Relaxed structures from a DFT study of the reaction Rh(acac)(CO)2* + O* → Rh(CO)2* + CH3C(O)2CHC(CH3)O* on Rh(111) precovered with 7.6 O per nm²

They can include metastable forms and reference structures, such as a clean host or a free molecule. Learned potentials proposed many of the starting structures, and made any amorphous part.

A slab (O12Rh100), relaxed in rev-vdW-DF2 with the first 50 atoms held:
112
Lattice="13.4753 0 0 -6.7377 11.67 0 0 0 25" pbc="T T F"
Rh 0 1.556 6
Rh 2.695 1.556 6
Rh 5.39 1.556 6
Rh 8.085 1.556 6
Rh 10.78 1.556 6
Rh -1.347 3.89 6
Rh 1.348 3.89 6
Rh 4.043 3.89 6
Rh 6.738 3.89 6
Rh 9.433 3.89 6
Rh -2.695 6.224 6
Rh 0 6.224 6
Rh 2.695 6.224 6
Rh 5.39 6.224 6
Rh 8.085 6.224 6
Rh -4.043 8.558 6
Rh -1.347 8.558 6
Rh 1.348 8.558 6
Rh 4.043 8.558 6
Rh 6.738 8.558 6
Rh -5.39 10.892 6
Rh -2.695 10.892 6
Rh 0 10.892 6
Rh 2.695 10.892 6
Rh 5.39 10.892 6
Rh 1.348 0.778 8.2
Rh 4.043 0.778 8.2
Rh 6.738 0.778 8.2
Rh 9.433 0.778 8.2
Rh 12.128 0.778 8.2
Rh 0 3.112 8.2
Rh 2.695 3.112 8.2
Rh 5.39 3.112 8.2
Rh 8.085 3.112 8.2
Rh 10.78 3.112 8.2
Rh -1.347 5.446 8.2
Rh 1.348 5.446 8.2
Rh 4.043 5.446 8.2
Rh 6.738 5.446 8.2
Rh 9.433 5.446 8.2
Rh -2.695 7.78 8.2
Rh 0 7.78 8.2
Rh 2.695 7.78 8.2
Rh 5.39 7.78 8.2
Rh 8.085 7.78 8.2
Rh -4.043 10.114 8.2
Rh -1.347 10.114 8.2
Rh 1.348 10.114 8.2
Rh 4.043 10.114 8.2
Rh 6.738 10.114 8.2
Rh 8.086 0.01 10.332
Rh -1.342 2.328 10.348
Rh 10.772 4.673 10.349
Rh -0.003 9.335 10.333
Rh 2.703 9.337 10.331
Rh 0.014 0.003 10.378
Rh 2.687 0.011 10.367
Rh 5.376 0.012 10.387
Rh 10.803 0.009 10.354
Rh 1.341 2.331 10.407
Rh 4.033 2.346 10.379
Rh 6.727 2.33 10.37
Rh 9.442 2.358 10.389
Rh -0.012 4.646 10.372
Rh 2.694 4.653 10.386
Rh 5.399 4.673 10.355
Rh 8.084 4.677 10.378
Rh -1.356 6.982 10.394
Rh 1.355 6.988 10.354
Rh 4.031 6.986 10.374
Rh 6.736 6.988 10.365
Rh 9.431 6.997 10.375
Rh -2.694 9.348 10.364
Rh 5.397 9.334 10.355
Rh 8.087 9.321 10.361
Rh 8.108 1.48 12.513
Rh -1.251 8.576 12.507
Rh 1.353 8.625 12.514
Rh 3.981 8.611 12.503
Rh 6.694 8.55 12.527
Rh 0.033 10.872 12.515
Rh 2.686 10.89 12.523
Rh 10.711 1.495 12.583
Rh 6.784 3.832 12.611
Rh -1.338 3.869 12.631
Rh -2.62 6.273 12.647
Rh 0.017 6.271 12.552
Rh 5.363 6.301 12.644
Rh -3.98 8.574 12.588
Rh -5.397 10.82 12.644
Rh 5.321 10.831 12.576
Rh 5.441 1.525 12.651
Rh 2.72 1.593 12.664
Rh 1.342 3.921 12.673
Rh 4.071 3.939 12.683
Rh 9.419 3.862 12.662
Rh 2.656 6.301 12.676
Rh -2.67 10.868 12.676
Rh 0.037 1.496 12.828
Rh 8.052 6.241 12.939
O 11.969 2.253 13.835
O -2.619 4.695 13.837
O 4.096 0.759 13.879
O 1.449 2.407 13.936
O 5.445 3.096 13.865
O 8.063 4.507 13.939
O 1.236 5.54 13.891
O 4.029 5.537 13.882
O -3.897 7.115 13.902
O 6.605 7.2 13.927
O -4.038 10.068 13.894
O 6.625 11.444 13.869
